Relaxed structures from a DFT study of an interstitial N2 molecule in amorphous InGaZnO4

They can include metastable forms and reference structures, such as a clean host or a free molecule. Learned potentials proposed many of the starting structures, and made any amorphous part.

A periodic cell (Ga24In24N2O96Zn24), relaxed in r2SCAN:
170
Lattice="12.9211 0 0 0 12.9211 0 0 0 12.9211" pbc="T T T"
Zn 11.974 5.212 0.068
Ga 8.905 6.782 0.146
O 3.651 12.286 0.089
O 9.171 11.488 0.189
O 8.388 3.757 0.279
In 3.713 4.693 0.489
O 2.847 6.739 0.472
Ga 10.031 0.101 0.589
O 5.93 7.815 0.595
Ga 4.103 8.164 0.803
O 1.253 11.194 0.867
O 6.39 1.727 1.132
O 5.817 4.852 1.13
O 11.429 9.699 1.053
O 3.439 2.466 1.347
In 7.429 9.524 1.287
O 0.523 2.591 1.445
O 9.603 1.654 1.469
In 12.12 7.811 1.486
Ga 12.497 11.076 1.523
Ga 7.951 2.548 1.623
O 12.912 5.862 1.584
O 11.515 12.667 1.622
O 3.732 9.701 1.695
N 6.796 12.227 1.781
O 8.135 6.55 1.861
In 11.462 2.708 2.033
Ga 6.211 6.461 2.015
In 2.929 11.555 2.043
Ga 1.979 3.186 2.335
Zn 1.694 6.52 2.329
Zn 4.872 1.57 2.382
O 2.833 4.848 2.412
O 4.46 7.213 2.579
O 0.939 8.424 2.624
O 10.77 4.418 2.917
O 6.138 9.617 2.891
N 6.908 12.289 2.867
O 8.768 9.863 2.953
Zn 9.402 5.72 3.096
O 3.8 0.1 3.155
O 10.783 7.298 3.197
O 8.117 2.937 3.375
O 12.58 10.968 3.385
Zn 12.212 5.441 3.692
In 4.182 9.106 3.695
O 4.98 2.835 3.798
Zn 3.936 5.911 3.946
O 6.216 5.91 3.932
Ga 9.853 8.699 3.908
In 11.346 12.616 3.866
O 11.59 1.796 3.95
Ga 0.855 9.692 3.963
O 2.521 10.598 4.015
O 9.219 0.214 4.112
O 1.888 2.734 4.1
O 1.028 6.041 4.21
Ga 7.244 9.653 4.33
Zn 9.625 2.166 4.372
In 6.653 3.883 4.403
O 8.239 8.168 4.82
Ga 3.537 2.997 4.919
O 8.647 5.303 4.962
In 2.935 12.708 5.029
O 0.909 0.218 5.146
O 3.321 7.631 5.111
Ga 7.406 6.648 5.216
O 10.654 9.534 5.333
Ga 7.87 12.752 5.251
In 0.218 2.432 5.37
O 5.475 9.437 5.373
O 6.115 0.177 5.545
O 12.019 4.333 5.512
O 3.858 4.727 5.455
Ga 1.532 7.23 5.451
O 0.56 8.8 5.609
O 7.762 10.886 5.632
O 11.273 12.373 5.921
O 3.566 1.58 6.102
O 9.531 2.722 6.211
O 6.387 3.457 6.376
In 10.105 4.724 6.458
In 9.786 11.078 6.488
Zn 4.674 8.008 6.588
In 5.618 11.184 6.668
O 3.558 11.621 6.677
Ga 12.907 12.628 6.685
O 6.478 6.878 6.795
In 11.762 8.572 6.897
In 5.687 1.608 7.041
O 1.591 3.575 6.985
O 10.557 6.854 6.994
O 8.631 12.852 7.01
Zn 0.077 4.909 7.095
O 1.267 6.458 7.165
O 0.042 1.46 7.284
In 3.03 5.101 7.289
Zn 6.66 5.009 7.447
Ga 9.075 1.639 7.571
O 0.455 11.157 7.639
Zn 2.334 1.943 7.79
Zn 2.291 10.752 7.753
O 3.902 6.869 7.984
O 8.614 5.155 8.056
O 5.461 9.614 8.077
O 10.706 10.11 8.06
O 11.547 4.295 8.264
O 5.789 12.605 8.273
Ga 9.369 6.835 8.434
Zn 6.646 8.133 8.392
O 4.345 2.047 8.565
O 7.525 1.984 8.573
Zn 12.063 2.376 8.704
Zn 1.703 7.686 8.727
O 10.321 1.511 8.887
O 8.436 8.355 8.876
O 12.739 8.373 8.935
O 2.735 9.296 8.87
O 2.14 0.493 9.117
O 6.008 4.884 9.214
Zn 7.36 0.11 9.315
O 3.157 4.418 9.294
In 12.405 10.46 9.443
Zn 9.414 9.871 9.529
In 4.178 0.143 9.567
Zn 7.889 3.783 9.58
Ga 4.389 9.521 9.62
In 4.42 6.244 9.935
O 10.332 6.523 9.944
O 8.927 11.831 9.934
Ga 11.042 4.811 9.963
O 11.961 12.53 9.953
In 4.856 3.331 10.125
Ga 10.272 0.233 10.176
O 5.505 8.069 10.202
Ga 0.802 0.102 10.334
O 0.186 2.785 10.272
O 2.218 6.625 10.407
O 9.641 3.782 10.546
In 1.433 4.491 10.473
O 4.153 11.147 10.512
O 1.124 11.166 10.544
O 10.885 9.587 10.818
In 11.794 7.626 10.892
O 12.492 5.438 11.012
O 4.388 1.547 11.244
O 6.757 3.169 11.209
O 6.585 12.849 11.175
O 4.805 4.995 11.625
Zn 6.749 8.086 11.728
Zn 7.922 11.534 11.676
O 9.943 1.045 11.831
O 7.636 6.192 11.853
O 1.02 0.76 12.028
Ga 1.974 7.557 11.973
O 3.29 8.897 11.998
In 2.386 10.767 12.045
Zn 5.256 11.591 12.136
Zn 6.244 1.528 12.159
Ga 9.706 2.928 12.155
O 2.176 3.643 12.224
Zn 0.202 2.54 12.298
O 0.298 8.108 12.315
Ga 6.736 4.668 12.386
O 6.59 10.254 12.365
In 2.853 1.435 12.606
Zn 10.146 9.841 12.601
O 8.607 8.601 12.715
O 11.37 3.355 12.869
O 10.732 6.775 12.89

A periodic cell (Ga24In24N2O96Zn24), relaxed in HSE06:
170
Lattice="12.9211 0 0 0 12.9211 0 0 0 12.9211" pbc="T T T"
O 10.711 6.819 0.003
Zn 11.935 5.253 0.119
O 3.62 12.29 0.067
Ga 8.888 6.806 0.167
O 9.197 11.504 0.173
O 8.365 3.725 0.251
In 3.702 4.701 0.475
O 2.844 6.742 0.479
Ga 10.052 0.108 0.583
O 5.925 7.825 0.616
Ga 4.099 8.162 0.827
O 1.249 11.252 0.866
O 6.388 1.733 1.114
O 5.798 4.862 1.095
O 11.44 9.718 1.058
O 3.416 2.45 1.313
In 7.382 9.525 1.299
O 0.513 2.594 1.442
O 9.607 1.656 1.46
In 12.108 7.84 1.514
Ga 12.503 11.087 1.537
Ga 7.95 2.541 1.614
O 12.889 5.901 1.622
O 11.518 12.673 1.632
O 3.698 9.688 1.724
N 6.809 12.243 1.794
O 8.122 6.522 1.867
In 11.463 2.704 2.042
Ga 6.208 6.44 2.017
In 2.926 11.549 2.044
Ga 1.978 3.174 2.32
Zn 1.682 6.526 2.33
Zn 4.856 1.581 2.359
O 2.824 4.837 2.386
O 4.476 7.212 2.596
O 0.916 8.442 2.643
O 10.773 4.412 2.901
O 6.102 9.679 2.902
O 8.731 9.845 2.946
N 6.929 12.333 2.871
O 3.791 0.093 3.141
Zn 9.405 5.711 3.111
O 10.76 7.309 3.196
O 8.106 2.939 3.365
O 12.575 10.985 3.396
Zn 12.218 5.441 3.687
In 4.17 9.113 3.711
O 4.961 2.837 3.786
O 11.596 1.787 3.948
Zn 3.923 5.902 3.948
O 6.227 5.87 3.933
Ga 9.815 8.69 3.907
In 11.332 12.623 3.858
Ga 0.84 9.703 3.98
O 2.508 10.601 4.017
O 9.227 0.215 4.123
O 1.889 2.734 4.087
O 1.042 6.05 4.213
Ga 7.218 9.648 4.33
Zn 9.62 2.172 4.372
In 6.637 3.854 4.401
O 8.195 8.148 4.784
Ga 3.527 3 4.917
O 8.666 5.295 4.986
In 2.949 12.712 5.016
O 3.312 7.638 5.101
O 0.939 0.229 5.162
Ga 7.409 6.618 5.219
O 10.622 9.491 5.345
Ga 7.884 12.727 5.255
In 0.226 2.431 5.354
O 5.462 9.433 5.384
O 12.018 4.317 5.483
O 3.85 4.722 5.465
Ga 1.527 7.24 5.454
O 6.138 0.163 5.569
O 0.535 8.796 5.62
O 7.772 10.868 5.626
O 11.298 12.327 5.898
O 3.585 1.575 6.086
O 9.543 2.704 6.218
O 6.391 3.437 6.368
In 10.112 4.704 6.48
In 9.804 11.057 6.476
Zn 4.688 7.967 6.569
O 3.574 11.614 6.642
In 5.623 11.184 6.672
Ga 12.914 12.628 6.673
O 6.485 6.865 6.793
O 1.601 3.562 6.949
In 11.726 8.525 6.901
In 5.691 1.602 7.04
O 10.527 6.827 7.027
O 8.66 12.817 6.998
Zn 0.081 4.897 7.06
O 1.268 6.452 7.155
O 0.041 1.459 7.266
In 3.015 5.1 7.291
Zn 6.668 4.985 7.462
Ga 9.091 1.6 7.56
Zn 2.295 10.745 7.706
O 0.473 11.201 7.679
Zn 2.363 1.944 7.763
O 3.881 6.866 7.969
O 8.599 5.097 8.094
O 5.57 9.646 8.098
O 10.698 10.087 8.052
O 11.537 4.302 8.207
O 5.772 12.618 8.274
Zn 6.706 8.123 8.383
Ga 9.421 6.726 8.536
O 7.553 1.955 8.566
O 4.352 2.056 8.555
Zn 12.037 2.378 8.638
Zn 1.722 7.708 8.713
O 2.795 9.302 8.809
O 10.335 1.455 8.873
O 12.747 8.374 8.913
O 8.474 8.248 8.973
O 2.141 0.516 9.13
O 5.916 4.92 9.181
Zn 7.354 0.089 9.319
O 3.096 4.41 9.289
In 12.396 10.422 9.432
Zn 9.42 9.832 9.528
In 4.179 0.167 9.57
Zn 7.996 3.723 9.581
Ga 4.433 9.55 9.58
In 4.417 6.272 9.921
O 8.924 11.814 9.947
Ga 11.271 4.655 10.035
O 10.466 6.383 9.962
O 11.963 12.48 9.959
In 4.84 3.362 10.099
Ga 10.28 0.203 10.183
O 5.496 8.084 10.201
Ga 0.814 0 10.304
O 12.781 3.146 10.285
O 2.261 6.677 10.415
In 1.45 4.59 10.52
O 4.149 11.159 10.488
O 9.729 3.747 10.552
O 1.122 11.106 10.565
O 10.887 9.557 10.82
In 11.795 7.613 10.921
O 12.59 5.561 11.136
O 4.377 1.574 11.229
O 6.754 3.205 11.156
O 6.583 12.868 11.183
O 4.771 4.993 11.608
Zn 6.732 8.092 11.736
Zn 7.914 11.553 11.701
O 9.985 1.041 11.83
O 1.002 0.879 11.89
O 7.63 6.206 11.869
Ga 1.969 7.581 11.992
O 3.29 8.909 12.046
Zn 6.242 1.572 12.132
In 2.384 10.748 12.069
Zn 5.244 11.607 12.11
Ga 9.723 2.924 12.164
O 2.148 3.641 12.211
Zn 0.178 2.613 12.284
O 0.308 8.165 12.319
Ga 6.731 4.676 12.363
O 6.577 10.278 12.39
In 2.834 1.436 12.571
Zn 10.143 9.833 12.614
O 8.58 8.619 12.744
O 11.357 3.39 12.909
